Relaxed structures: Cmcm ZrSi2(021) on P-3m1 La2O2S(0001)

4 cells of ZrSi2(021) on 8 of La2O2S(0001), with [100] along [1-100]; the film is strained by −2.1% and −4.9% in the plane and +2.4% along its normal. The learned potential PET-MAD placed the film on the substrate, for up to three pairs of terminations. DFT then relaxed up to 6 Å on each side of the interface, with the rest of the substrate held and the rest of the film rigid, and the same atoms of each slab alone.

The interface (48 La, 48 O, 24 S, 64 Si and 32 Zr atoms), relaxed in r2SCAN+rVV10:
216
Lattice="0 7.0017 0 -16.1697 0 0 0 0 48" pbc="T T F"
O -12.132 2.33 7.33
O -8.09 2.33 7.33
O -4.048 2.33 7.33
O -0.005 2.33 7.33
O -14.154 5.831 7.33
O -10.111 5.831 7.33
O -6.069 5.831 7.33
O -2.026 5.831 7.33
La -14.155 1.164 7.898
La -10.112 1.164 7.898
La -6.07 1.164 7.898
La -2.027 1.164 7.898
La -12.133 4.665 7.898
La -8.091 4.665 7.898
La -4.048 4.665 7.898
La -0.006 4.665 7.898
S -12.132 0.001 9.865
S -8.09 0.001 9.865
S -4.047 0.001 9.865
S -0.005 0.001 9.865
S -14.153 3.501 9.865
S -10.111 3.501 9.865
S -6.069 3.501 9.865
S -2.026 3.501 9.865
La -12.134 2.331 11.823
La -8.092 2.331 11.823
La -4.049 2.331 11.823
La -0.007 2.331 11.823
La -14.155 5.832 11.823
La -10.113 5.832 11.823
La -6.071 5.832 11.823
La -2.028 5.832 11.823
O -14.148 1.167 12.455
O -10.106 1.167 12.455
O -6.064 1.167 12.455
O -2.021 1.167 12.455
O -12.127 4.668 12.455
O -8.085 4.668 12.455
O -4.042 4.668 12.455
O 0 4.668 12.455
O -12.127 2.334 14.235
O -8.085 2.334 14.235
O -4.042 2.334 14.235
O 0 2.334 14.235
O -14.148 5.835 14.235
O -10.106 5.835 14.235
O -6.064 5.835 14.235
O -2.021 5.835 14.235
La -14.148 1.167 14.869
La -10.106 1.167 14.869
La -6.064 1.167 14.869
La -2.021 1.167 14.869
La -12.127 4.668 14.869
La -8.085 4.668 14.869
La -4.042 4.668 14.869
La 0 4.668 14.869
S -12.127 0 16.811
S -8.085 0 16.811
S -4.042 0 16.811
S 0 0 16.811
S -14.148 3.501 16.811
S -10.106 3.501 16.811
S -6.064 3.501 16.811
S -2.021 3.501 16.811
La -12.127 2.334 18.752
La -8.085 2.334 18.752
La -4.042 2.334 18.752
La 0 2.334 18.752
La -14.148 5.835 18.752
La -10.106 5.835 18.752
La -6.064 5.835 18.752
La -2.021 5.835 18.752
O -14.148 1.167 19.386
O -10.106 1.167 19.386
O -6.064 1.167 19.386
O -2.021 1.167 19.386
O -12.127 4.668 19.386
O -8.085 4.668 19.386
O -4.042 4.668 19.386
O 0 4.668 19.386
O -12.127 2.334 21.166
O -8.085 2.334 21.166
O -4.042 2.334 21.166
O 0 2.334 21.166
O -14.148 5.835 21.166
O -10.106 5.835 21.166
O -6.064 5.835 21.166
O -2.021 5.835 21.166
La -14.141 1.17 21.806
La -10.118 1.159 21.793
La -6.057 1.154 21.797
La -2.017 1.175 21.809
La -8.09 4.647 21.797
La -12.127 4.673 21.809
La -4.042 4.675 21.811
La 0 4.681 21.797
S -12.046 0.031 23.729
S -10.081 3.465 23.706
S -14.181 3.583 23.682
S 0.001 6.976 23.696
S -6.004 3.499 23.809
S -2.065 3.62 23.752
S -8.066 6.839 23.787
S -4.164 6.96 23.839
La -8.064 2.117 25.462
La -16.145 2.348 25.519
La -12.194 2.393 25.657
La -14.052 5.954 25.716
La -2.022 6.001 25.708
La -4.006 2.303 25.76
La -10.193 5.768 25.784
O -14.154 1.238 25.911
O -2.013 1.242 25.864
O -12.131 4.702 25.943
La -6.095 5.78 25.913
O -8.139 4.378 26.21
O -0.049 4.77 26.347
O -6.068 1.202 26.528
O -10.124 1.322 26.47
O -3.956 4.726 26.671
Si -8.113 3.75 27.884
Si -16.139 4.857 28.09
Si -8.133 6.425 28.205
Si -0.122 1.307 28.38
Si -3.842 4.894 28.434
Zr -9.872 1.495 28.504
Si -11.948 6.572 28.641
Si -3.654 1.377 28.714
Zr -6.36 1.479 28.715
Si -11.928 3.22 28.725
Zr -14.478 3.124 29.416
Zr -6.401 4.91 29.542
Zr -14.475 6.624 29.452
Zr -1.768 3.148 29.579
Zr -9.908 4.918 29.626
Zr -1.793 6.589 29.59
Si -12.408 1.375 30.23
Si -4.491 3.119 30.187
Si -4.527 6.707 30.196
Si -12.566 4.904 30.321
Si -8.029 2.986 30.417
Si -7.985 6.851 30.502
Si -16.039 4.876 30.629
Si -16.026 1.381 30.662
Si -10.062 3.007 31.515
Si -10.084 6.803 31.524
Si -1.982 1.387 31.602
Si -1.984 4.879 31.598
Si -5.361 1.399 31.942
Si -13.424 3.139 31.991
Si -5.308 4.887 31.978
Si -13.419 6.647 32.003
Zr -7.997 4.89 32.564
Zr -8.017 1.407 32.708
Zr -16.101 3.146 32.676
Zr -16.1 6.634 32.672
Zr -3.447 3.131 32.938
Zr -11.48 4.892 32.909
Zr -3.452 6.656 32.935
Zr -11.54 1.398 32.991
Si -14.197 1.393 33.648
Si -6.112 3.144 33.648
Si -14.197 4.894 33.648
Si -6.112 6.645 33.648
Si -1.412 1.395 33.977
Si -9.497 3.146 33.977
Si -1.412 4.896 33.977
Si -9.497 6.647 33.977
Si -3.548 1.392 34.962
Si -11.633 3.143 34.962
Si -3.548 4.893 34.962
Si -11.633 6.644 34.962
Si -6.935 1.39 35.291
Si -15.02 3.141 35.291
Si -6.935 4.891 35.291
Si -15.02 6.641 35.291
Zr -9.592 1.393 35.99
Zr -1.507 3.143 35.99
Zr -9.592 4.894 35.99
Zr -1.507 6.644 35.99
Zr -13.136 1.392 36.257
Zr -5.051 3.142 36.257
Zr -13.136 4.893 36.257
Zr -5.051 6.643 36.257
Si -15.784 1.393 36.962
Si -7.699 3.144 36.962
Si -15.784 4.894 36.962
Si -7.699 6.644 36.962
Si -2.942 1.393 37.376
Si -11.027 3.143 37.376
Si -2.942 4.894 37.376
Si -11.027 6.644 37.376
Si -5.106 1.392 38.322
Si -13.191 3.142 38.322
Si -5.106 4.893 38.322
Si -13.191 6.643 38.322
Si -8.597 1.389 38.666
Si -0.512 3.14 38.666
Si -8.597 4.89 38.666
Si -0.512 6.641 38.666
Zr -11.261 1.39 39.436
Zr -3.176 3.14 39.436
Zr -11.261 4.891 39.436
Zr -3.176 6.641 39.436
Zr -14.766 1.392 39.567
Zr -6.681 3.142 39.567
Zr -14.766 4.892 39.567
Zr -6.681 6.643 39.567
Si -1.161 1.391 40.243
Si -9.246 3.141 40.243
Si -1.161 4.891 40.243
Si -9.246 6.642 40.243
Si -4.927 1.391 40.686
Si -13.012 3.142 40.686
Si -4.927 4.892 40.686
Si -13.012 6.642 40.686

The strained slab of Cmcm ZrSi2(021) alone (64 Si and 32 Zr atoms), relaxed in r2SCAN+rVV10:
96
Lattice="0 7.0017 0 -16.1697 0 0 0 0 25.6" pbc="T T F"
Si -0.07 1.387 6.588
Si -8.155 3.138 6.588
Si -0.07 4.888 6.588
Si -8.155 6.638 6.588
Si -3.814 1.387 6.997
Si -11.899 3.137 6.997
Si -3.814 4.888 6.997
Si -11.899 6.638 6.997
Zr -6.391 1.387 7.689
Zr -14.476 3.137 7.689
Zr -6.391 4.888 7.689
Zr -14.476 6.638 7.689
Zr -9.882 1.387 7.874
Zr -1.797 3.137 7.874
Zr -9.882 4.888 7.874
Zr -1.797 6.638 7.874
Si -12.555 1.387 8.604
Si -4.47 3.137 8.604
Si -12.555 4.888 8.604
Si -4.47 6.638 8.604
Si -16.07 1.387 8.933
Si -7.985 3.138 8.933
Si -16.07 4.888 8.933
Si -7.986 6.638 8.933
Si -2.028 1.387 9.904
Si -10.113 3.137 9.904
Si -2.029 4.888 9.904
Si -10.113 6.638 9.904
Si -5.354 1.387 10.294
Si -13.438 3.137 10.294
Si -5.354 4.888 10.294
Si -13.438 6.638 10.294
Zr -8.027 1.387 10.983
Zr -16.112 3.138 10.983
Zr -8.027 4.888 10.983
Zr -16.112 6.638 10.983
Zr -11.549 1.387 11.285
Zr -3.465 3.137 11.285
Zr -11.549 4.888 11.285
Zr -3.465 6.638 11.285
Si -14.213 1.387 11.981
Si -6.128 3.137 11.981
Si -14.213 4.888 11.981
Si -6.128 6.638 11.981
Si -1.427 1.389 12.31
Si -9.512 3.139 12.31
Si -1.427 4.89 12.31
Si -9.512 6.64 12.31
Si -3.564 1.386 13.295
Si -11.649 3.136 13.295
Si -3.564 4.887 13.295
Si -11.649 6.637 13.295
Si -6.951 1.384 13.624
Si -15.036 3.134 13.624
Si -6.951 4.884 13.624
Si -15.036 6.635 13.624
Zr -9.608 1.386 14.323
Zr -1.523 3.137 14.323
Zr -9.608 4.887 14.323
Zr -1.523 6.637 14.323
Zr -13.152 1.385 14.59
Zr -5.067 3.136 14.59
Zr -13.152 4.886 14.59
Zr -5.067 6.636 14.59
Si -15.8 1.387 15.295
Si -7.715 3.137 15.295
Si -15.8 4.888 15.295
Si -7.715 6.638 15.295
Si -2.958 1.386 15.709
Si -11.043 3.137 15.709
Si -2.958 4.887 15.709
Si -11.043 6.638 15.709
Si -5.122 1.385 16.655
Si -13.207 3.135 16.655
Si -5.122 4.886 16.655
Si -13.207 6.636 16.655
Si -8.613 1.383 16.999
Si -0.528 3.133 16.999
Si -8.613 4.883 16.999
Si -0.528 6.634 16.999
Zr -11.277 1.383 17.769
Zr -3.192 3.134 17.769
Zr -11.277 4.884 17.769
Zr -3.192 6.635 17.769
Zr -14.782 1.385 17.9
Zr -6.697 3.135 17.9
Zr -14.782 4.886 17.9
Zr -6.697 6.636 17.9
Si -1.177 1.384 18.576
Si -9.262 3.134 18.576
Si -1.177 4.885 18.576
Si -9.262 6.635 18.576
Si -4.943 1.385 19.019
Si -13.028 3.135 19.019
Si -4.943 4.885 19.019
Si -13.028 6.636 19.019
